Relaxed structures from a DFT study of OH adsorbed on Si(111), with one Cl on each top Si atom

They can include metastable forms and reference structures, such as a clean host or a free molecule. Learned potentials proposed many of the starting structures, and made any amorphous part.

A slab (Cl9H10OSi54, net moment 1 μB), relaxed in r2SCAN+rVV10 with the first 27 atoms held:
74
Lattice="11.531 0 0 -5.7655 9.9862 0 0 0 28" pbc="T T F"
H 1.921 1.11 5
H 5.765 1.11 5
H 9.609 1.11 5
H 0 4.439 5
H 3.843 4.439 5
H 7.687 4.439 5
H -1.922 7.767 5
H 1.921 7.767 5
H 5.765 7.767 5
Si 1.922 1.11 6.495
Si 5.766 1.11 6.495
Si 9.609 1.11 6.495
Si 0 4.438 6.495
Si 3.844 4.438 6.495
Si 7.687 4.438 6.495
Si -1.922 7.767 6.495
Si 1.922 7.767 6.495
Si 5.766 7.767 6.495
Si 0 0 7.28
Si 3.844 0 7.28
Si 7.687 0 7.28
Si -1.922 3.329 7.28
Si 1.922 3.329 7.28
Si 5.766 3.329 7.28
Si -3.844 6.657 7.28
Si 0 6.657 7.28
Si 3.844 6.657 7.28
Si -0.002 0.013 9.627
Si 3.842 0.008 9.598
Si 7.689 0.013 9.627
Si -1.92 3.338 9.625
Si 1.935 3.337 9.636
Si 5.751 3.337 9.635
Si 7.674 6.649 9.636
Si 0.015 6.651 9.639
Si 3.844 6.672 9.638
Si 0.004 2.235 10.409
Si 3.844 2.211 10.418
Si 7.685 2.236 10.404
Si -1.921 5.554 10.42
Si -3.836 8.882 10.369
Si -0.009 8.886 10.373
Si 3.844 8.891 10.424
Si 1.946 5.551 10.462
Si 5.743 5.551 10.458
Si -3.823 8.902 12.704
Si -0.024 8.898 12.71
Si 0.001 2.238 12.763
Si 3.832 2.228 12.771
Si 7.689 2.242 12.756
Si -1.918 5.558 12.78
Si 1.918 5.592 12.84
Si 5.771 5.599 12.833
Si 3.843 8.902 12.783
Si 1.92 1.108 13.487
Si 5.76 1.117 13.458
Si 9.608 1.142 13.537
Si -1.925 7.787 13.519
Si 1.878 7.847 13.534
Si 5.812 7.848 13.531
Si 0.004 4.449 13.569
Si 7.686 4.454 13.56
Si 3.847 4.907 13.973
O 3.802 3.265 14.408
H 4.252 2.928 15.212
Cl 1.921 1.101 15.561
Cl 5.722 1.181 15.557
Cl 9.6 1.172 15.601
Cl 0.021 4.445 15.634
Cl 7.654 4.443 15.627
Cl -1.919 7.795 15.581
Cl 1.71 8.071 15.579
Cl 5.982 8.056 15.576
Cl 3.864 5.611 15.909

A slab (Cl9H10OSi54, net moment 1 μB), relaxed in r2SCAN+rVV10 with the first 27 atoms held:
74
Lattice="11.531 0 0 -5.7655 9.9862 0 0 0 28" pbc="T T F"
H 1.921 1.11 5
H 5.765 1.11 5
H 9.609 1.11 5
H 0 4.439 5
H 3.843 4.439 5
H 7.687 4.439 5
H -1.922 7.767 5
H 1.921 7.767 5
H 5.765 7.767 5
Si 1.922 1.11 6.495
Si 5.766 1.11 6.495
Si 9.609 1.11 6.495
Si 0 4.438 6.495
Si 3.844 4.438 6.495
Si 7.687 4.438 6.495
Si -1.922 7.767 6.495
Si 1.922 7.767 6.495
Si 5.766 7.767 6.495
Si 0 0 7.28
Si 3.844 0 7.28
Si 7.687 0 7.28
Si -1.922 3.329 7.28
Si 1.922 3.329 7.28
Si 5.766 3.329 7.28
Si -3.844 6.657 7.28
Si 0 6.657 7.28
Si 3.844 6.657 7.28
Si -1.912 3.323 9.63
Si 1.925 3.326 9.624
Si 5.776 3.303 9.632
Si 3.875 6.639 9.625
Si -3.82 6.662 9.632
Si 0.002 6.661 9.629
Si -5.76 9.983 9.624
Si -1.921 9.983 9.625
Si 1.922 9.979 9.628
Si 0.011 2.212 10.404
Si 3.849 2.212 10.396
Si 7.711 2.213 10.419
Si -1.91 5.531 10.421
Si 1.937 5.549 10.374
Si 5.821 5.515 10.401
Si -3.835 8.875 10.403
Si 0.001 8.877 10.413
Si 3.853 8.861 10.376
Si 3.841 2.222 12.744
Si 1.848 5.592 12.711
Si 5.492 5.713 12.695
Si 3.799 8.891 12.712
Si 0.008 2.214 12.757
Si 7.719 2.16 12.778
Si -1.893 5.567 12.783
Si -3.848 8.884 12.753
Si -0.026 8.896 12.772
Si 3.708 4.447 13.446
Si 1.936 1.109 13.525
Si 9.645 1.067 13.518
Si 0.02 4.43 13.517
Si 1.9 7.787 13.525
Si 5.715 7.867 13.495
Si 5.762 1.128 13.55
Si -1.938 7.777 13.561
Si 8.096 4.191 13.822
O 6.584 5.011 13.965
H 6.098 4.88 14.815
Cl 3.981 4.477 15.532
Cl 9.724 0.903 15.575
Cl 1.971 1.104 15.591
Cl 5.789 1.149 15.617
Cl 0.24 4.446 15.573
Cl -1.931 7.745 15.624
Cl 5.77 7.726 15.564
Cl 1.936 7.758 15.588
Cl 8.417 4.006 15.839

A slab (Cl9H10OSi54, net moment 1 μB), relaxed in r2SCAN+rVV10 with the first 27 atoms held:
74
Lattice="11.531 0 0 -5.7655 9.9862 0 0 0 28" pbc="T T F"
H 1.921 1.11 5
H 5.765 1.11 5
H 9.609 1.11 5
H 0 4.439 5
H 3.843 4.439 5
H 7.687 4.439 5
H -1.922 7.767 5
H 1.921 7.767 5
H 5.765 7.767 5
Si 1.922 1.11 6.495
Si 5.766 1.11 6.495
Si 9.609 1.11 6.495
Si 0 4.438 6.495
Si 3.844 4.438 6.495
Si 7.687 4.438 6.495
Si -1.922 7.767 6.495
Si 1.922 7.767 6.495
Si 5.766 7.767 6.495
Si 0 0 7.28
Si 3.844 0 7.28
Si 7.687 0 7.28
Si -1.922 3.329 7.28
Si 1.922 3.329 7.28
Si 5.766 3.329 7.28
Si -3.844 6.657 7.28
Si 0 6.657 7.28
Si 3.844 6.657 7.28
Si 3.843 0.016 9.639
Si 1.91 3.321 9.638
Si 5.753 3.335 9.636
Si 9.599 3.321 9.627
Si 0.013 6.649 9.637
Si 3.843 6.64 9.635
Si 7.68 6.655 9.598
Si 1.913 9.982 9.625
Si 5.754 9.982 9.627
Si -0.013 2.211 10.424
Si 7.672 2.213 10.41
Si -1.932 5.551 10.37
Si 5.774 5.55 10.418
Si -3.846 8.866 10.371
Si -0.005 8.873 10.42
Si 3.831 8.864 10.404
Si 3.83 2.238 10.462
Si 1.93 5.525 10.457
Si -1.952 5.552 12.705
Si -3.85 8.843 12.709
Si -0.021 2.206 12.783
Si 3.809 2.19 12.84
Si 7.673 2.209 12.762
Si 1.877 5.525 12.832
Si 5.769 5.525 12.771
Si -0.01 8.874 12.78
Si 3.823 8.864 12.757
Si 1.875 1.029 13.534
Si 9.584 1.09 13.537
Si -0.091 4.437 13.531
Si 7.694 4.434 13.487
Si -1.936 7.752 13.519
Si 5.762 7.753 13.458
Si 5.757 1.105 13.569
Si 1.909 7.754 13.559
Si 3.437 4.205 13.97
O 4.882 4.988 14.405
H 4.948 5.543 15.212
Cl 1.767 0.773 15.58
Cl 5.752 1.12 15.634
Cl 9.562 1.065 15.601
Cl 7.696 4.437 15.562
Cl -0.358 4.478 15.576
Cl 1.935 7.731 15.627
Cl 5.727 7.691 15.557
Cl -1.947 7.753 15.581
Cl 2.82 3.87 15.908
